Relaxed surfaces of SrK2Ni4Ge4 (I4/mmm)

Miller indices refer to the conventional cell with roughly a = 4.2 Å, c = 27.3 Å. A slab's termination, or an adsorbate's site, needn't be the most stable one. Unless it was free, the lattice is the bulk crystal's, which may come from another functional.

A (001) slab (4 Ge, 2 K, 4 Ni and 1 Sr atoms), relaxed in r2SCAN+rVV10:
11
Lattice="4.1274 0 0 0 4.1274 0 0 0 26.2213" pbc="T T F"
K 0 0 7.707
Ge 2.064 2.064 9.374
Ni 2.064 0 10.488
Ni 0 2.064 10.488
Ge 0 0 11.558
Sr 2.064 2.064 13.111
Ge 0 0 14.664
Ni 2.064 0 15.734
Ni 0 2.064 15.734
Ge 2.064 2.064 16.847
K 0 0 18.514

A (101) slab (12 Ge, 6 K, 12 Ni and 3 Sr atoms), relaxed in r2SCAN+rVV10 with the first 11 atoms held:
33
Lattice="4.1274 0 0 -2.0637 13.4933 0 0 0 27.1483" pbc="T T F"
K 0 7.279 11.859
Ni 2.064 9.951 12.272
Ge 0 11.009 12.436
Ge 2.064 0.59 12.912
Ni 0 1.649 13.076
K 2.064 4.321 13.489
Ge 2.064 8.51 14.138
Ni 0 9.635 14.312
Sr 2.064 12.231 14.714
Ni 2.064 1.333 15.115
Ge 0 2.459 15.289
K 0 8.828 7.258
Ge 0 11.931 8.353
Ni 2.064 10.943 8.599
K 2.064 4.371 8.673
Ge 2.064 1.045 8.767
Ni 0 1.9 9.315
Ge 2.064 9.209 10.064
Ni 0 10.359 10.178
Sr 2.064 12.872 10.737
Ni 2.064 1.959 10.997
Ge 0 3.106 11.239
K 0 6.67 16.135
Ni 2.064 9.391 16.378
Ge 0 10.535 16.419
Ge 0 13.283 16.825
Ni 0 0.885 17.16
K 2.064 3.517 18.062
Ni 0 9.047 18.094
Ge 2.064 8.229 18.464
Ni 2.064 0.539 18.918
Sr 2.064 11.455 18.941
Ge 0 1.114 19.533

A (100) slab (20 Ge, 10 K, 20 Ni and 5 Sr atoms), relaxed in r2SCAN+rVV10 with the first 11 atoms held:
55
Lattice="4.1274 0 0 0 26.6692 0 0 0 23.8148" pbc="T T F"
Sr 0 0 11.907
Ni 2.064 2.627 11.907
Ge 0 3.765 11.907
K 0 8.004 11.907
Ni 2.064 10.708 11.907
Ge 0 11.779 11.907
Ge 0 14.89 11.907
Ni 2.064 15.961 11.907
K 0 18.665 11.907
Ge 0 22.904 11.907
Ni 2.064 24.043 11.907
K 0 8.806 7.109
K 0 17.863 7.109
Sr 0 0 7.642
Ge 0 3.283 7.561
Ge 0 23.386 7.561
Ge 0 12.012 7.75
Ge 0 14.657 7.75
Ni 2.064 2.555 8.059
Ni 2.064 24.114 8.059
Ni 2.064 11.067 8.156
Ni 2.064 15.603 8.156
K 2.064 5.286 9.565
K 2.064 21.383 9.565
Ni 0 2.544 9.829
Ni 0 10.732 9.798
Ni 0 15.937 9.798
Ni 0 24.125 9.829
Ge 2.064 9.547 9.851
Sr 2.064 13.335 9.926
Ge 2.064 17.123 9.851
Ge 2.064 1.39 9.959
Ge 2.064 25.279 9.959
Ge 2.064 1.39 13.856
Sr 2.064 13.335 13.889
Ge 2.064 25.279 13.856
Ni 0 2.544 13.985
Ge 2.064 9.547 13.963
Ni 0 10.732 14.016
Ni 0 15.937 14.016
Ge 2.064 17.123 13.963
Ni 0 24.125 13.985
K 2.064 5.286 14.25
K 2.064 21.383 14.25
Ni 2.064 11.067 15.659
Ni 2.064 15.603 15.659
Ni 2.064 2.555 15.756
Ni 2.064 24.114 15.756
Ge 0 12.012 16.064
Ge 0 14.657 16.064
Sr 0 0 16.173
Ge 0 3.283 16.254
Ge 0 23.386 16.254
K 0 8.806 16.706
K 0 17.863 16.706

A (116) slab (20 Ge, 10 K, 20 Ni and 5 Sr atoms), relaxed in r2SCAN+rVV10 with the first 17 atoms held:
55
Lattice="5.837 0 0 0 15.9521 0 0 0 27.0257" pbc="T T F"
Ge 2.919 4.795 11.446
K 0 15.602 11.559
Ge 2.919 10.845 11.927
Ge 0 6.643 12.659
K 2.919 1.885 13.027
Ge 0 12.692 13.14
Ni 1.459 4.946 13.291
Ni 4.378 4.946 13.291
Sr 2.919 7.943 13.513
Ni 1.459 10.939 13.735
Ni 4.378 10.939 13.735
Ge 0 3.193 13.886
K 2.919 14.001 13.999
Ge 0 9.243 14.366
Ge 2.919 5.041 15.099
K 0 0.283 15.466
Ge 2.919 11.09 15.58
K 2.919 15.747 6.867
K 2.919 5.826 7.736
Ge 0 10.077 7.869
Ge 0 15.704 8.245
Sr 2.919 11.332 8.506
Ni 1.272 8.384 8.755
Ni 4.565 8.384 8.755
Ni 1.263 14.064 9.148
Ni 4.574 14.064 9.148
Ge 0 6.542 9.173
Ge 0 12.19 9.483
K 0 3.437 10.328
Ge 2.919 8.434 10.341
Ge 2.919 14.319 10.685
Ni 1.548 6.599 10.91
Ni 4.289 6.599 10.91
Sr 0 9.565 11.212
Ni 1.453 12.517 11.316
Ni 4.384 12.517 11.316
Ni 1.453 3.369 15.71
Ni 4.384 3.369 15.71
Sr 0 6.321 15.813
Ni 1.548 9.287 16.116
Ni 4.289 9.287 16.116
Ge 2.919 1.566 16.341
Ge 2.919 7.452 16.684
K 0 12.449 16.698
Ge 0 3.695 17.543
Ni 1.263 1.822 17.877
Ni 4.574 1.822 17.877
Ge 0 9.344 17.853
Ni 1.272 7.501 18.271
Ni 4.565 7.501 18.271
Sr 2.919 4.553 18.52
Ge 0 0.182 18.781
Ge 0 5.808 19.157
K 2.919 10.06 19.29
K 2.919 0.139 20.159

A (118) slab (20 Ge, 10 K, 20 Ni and 5 Sr atoms), relaxed in r2SCAN+rVV10 with the first 21 atoms held:
55
Lattice="5.837 0 0 2.9185 17.7227 0 0 0 26.9744" pbc="T T F"
Ge 5.837 14.788 11.576
Ni 4.378 12.97 11.923
Ni 7.296 12.97 11.923
K 5.837 2.177 12.172
Ge 5.837 11.203 12.316
Ge 2.919 6.94 12.463
K 2.919 15.966 12.607
Ni 1.459 5.173 12.855
Ni 4.378 5.173 12.855
Ge 2.919 3.355 13.203
Sr 5.837 8.11 13.487
Ge 2.919 12.866 13.772
Ni 4.378 11.048 14.119
Ni 7.296 11.048 14.119
K 2.919 0.255 14.368
Ge 2.919 9.281 14.512
Ge 5.837 5.018 14.659
K 5.837 14.044 14.803
Ni 1.459 3.251 15.051
Ni 4.378 3.251 15.051
Ge 5.837 1.433 15.399
K 5.837 6.895 7.46
K 5.837 16.711 7.929
Ge 2.919 11.025 8.189
Ni 1.654 9.223 8.841
Ni 4.183 9.223 8.841
Ge 2.919 7.33 8.992
Sr 5.837 12.173 8.994
Ge 2.919 16.559 9.34
K 2.919 4.108 9.877
Ni 4.184 14.805 10.005
Ni 7.49 14.805 10.005
Ge 2.919 12.902 10.07
Ge 5.837 9.06 10.412
Ni 1.368 7.163 10.72
Ni 4.469 7.163 10.72
Ge 5.837 5.302 11.03
Sr 2.919 10.051 11.433
Sr 2.919 6.17 15.542
Ge 5.837 10.919 15.944
Ni 4.469 9.058 16.255
Ni 7.205 9.058 16.255
Ge 5.837 7.161 16.562
Ge 2.919 3.319 16.904
Ni 1.653 1.416 16.97
Ni 4.184 1.416 16.97
K 2.919 12.113 17.098
Ge 5.837 17.385 17.634
Sr 5.837 4.048 17.981
Ge 2.919 8.891 17.982
Ni 1.654 6.998 18.133
Ni 4.183 6.998 18.133
Ge 2.919 5.196 18.786
K 2.919 17.232 19.045
K 5.837 9.326 19.515

A (103) slab (12 Ge, 6 K, 12 Ni and 3 Sr atoms), relaxed in r2SCAN+rVV10 with the first 14 atoms held:
33
Lattice="4.1274 0 0 -2.0637 14.7017 0 0 0 28.7494" pbc="T T F"
Ni 0 5.367 12.003
Ni 2.064 11.001 12.344
K 0 2.045 12.736
Sr 2.064 7.749 13.109
K 0 13.453 13.482
Ni 2.064 4.498 13.875
Ni 0 10.132 14.215
Ge 0 5.47 14.326
Ge 2.064 11.164 14.695
Ge 2.064 2.596 15.267
Ge 0 8.291 15.636
Ni 0 3.629 15.747
Ni 2.064 9.263 16.087
K 0 0.307 16.48
Ge 2.064 6.897 7.754
Ni 0 7.25 8.527
K 0 4.135 8.723
Sr 2.064 9.728 9.307
Ni 2.064 6.468 10.082
Ge 2.064 12.725 10.7
Ge 0 7.35 10.762
Ni 0 11.825 10.809
Ge 2.064 4.5 11.486
Ge 0 9.891 11.946
Sr 2.064 5.949 16.746
Ni 2.064 3.087 17.448
K 0 11.524 17.43
Ni 0 8.112 18.011
Ge 0 3.71 18.184
Ge 2.064 9.16 18.41
Ge 0 6.089 19.327
Ni 2.064 7.107 19.371
K 0 8.771 21.171

A (301) slab (32 Ge, 16 K, 32 Ni and 8 Sr atoms), relaxed in r2SCAN+rVV10 with the first 33 atoms held:
88
Lattice="4.1274 0 0 -2.0637 40.0569 0 0 0 26.3334" pbc="T T F"
K 0 7.781 11.134
Ni 2.064 10.481 11.274
Ge 0 11.551 11.329
Ge 0 14.657 11.489
Ni 2.064 15.727 11.544
K 0 18.428 11.684
Ge 0 22.661 11.902
Ni 2.064 23.798 11.961
Sr 0 26.421 12.096
Ni 2.064 29.044 12.231
Ge 0 30.181 12.29
K 0 34.414 12.508
Ni 2.064 37.115 12.648
Ge 0 38.185 12.703
Ge 2.064 1.234 12.863
Ni 0 2.304 12.918
K 2.064 5.005 13.058
Ge 2.064 9.238 13.276
Ni 0 10.375 13.335
Sr 2.064 12.998 13.47
Ni 0 15.621 13.605
Ge 2.064 16.758 13.664
K 2.064 20.991 13.882
Ni 0 23.692 14.022
Ge 2.064 24.762 14.077
Ge 2.064 27.868 14.237
Ni 0 28.938 14.292
K 2.064 31.638 14.432
Ge 2.064 35.871 14.65
Ni 0 37.009 14.709
Sr 2.064 39.632 14.844
Ni 2.064 2.198 14.979
Ge 0 3.335 15.038
Ge 0 23.518 7.555
Sr 0 26.714 7.822
K 0 35.472 7.75
Ge 0 29.953 7.923
Ni 2.064 24.155 8.11
K 2.064 4.508 8.262
Ni 2.064 29.206 8.391
Ge 0 38.638 8.575
Ge 2.064 1.232 8.711
Ge 2.064 9.81 8.942
Ni 2.064 37.669 8.929
Ni 0 2.152 9.167
Sr 2.064 13.236 9.273
Ge 2.064 16.709 9.328
K 2.064 21.26 9.252
Ni 0 10.5 9.402
Ni 0 15.943 9.703
Ni 0 24.02 9.883
K 2.064 31.839 10.024
Ge 2.064 25.15 10.101
Ni 0 29.074 10.143
Ge 2.064 27.931 10.228
Ge 2.064 36.052 10.534
Ni 0 37.245 10.546
Ni 2.064 2.4 10.821
Sr 2.064 39.842 10.814
Ge 0 3.586 10.935
Ge 0 11.516 15.34
Ni 2.064 10.361 15.413
Ge 0 14.276 15.482
K 0 7.606 15.559
Ni 2.064 15.42 15.672
Ge 0 22.421 16.008
K 0 18.153 16.102
Ni 2.064 23.595 16.124
Sr 0 26.198 16.113
Ni 2.064 28.75 16.417
Ge 0 29.903 16.411
Ni 2.064 37.26 16.433
Ni 0 1.764 16.666
Ge 0 38.166 16.868
Ge 2.064 0.811 17.002
Ni 0 10.263 17.184
K 0 34.871 17.33
Ni 0 15.339 17.443
Ge 2.064 9.505 17.643
Sr 2.064 12.778 17.74
K 2.064 3.976 17.803
Ni 0 23.836 17.786
Ge 2.064 16.045 17.976
Ni 0 28.333 18.049
Ge 2.064 24.75 18.242
Ge 2.064 27.377 18.397
K 2.064 21.521 18.707
K 2.064 30.579 19.165
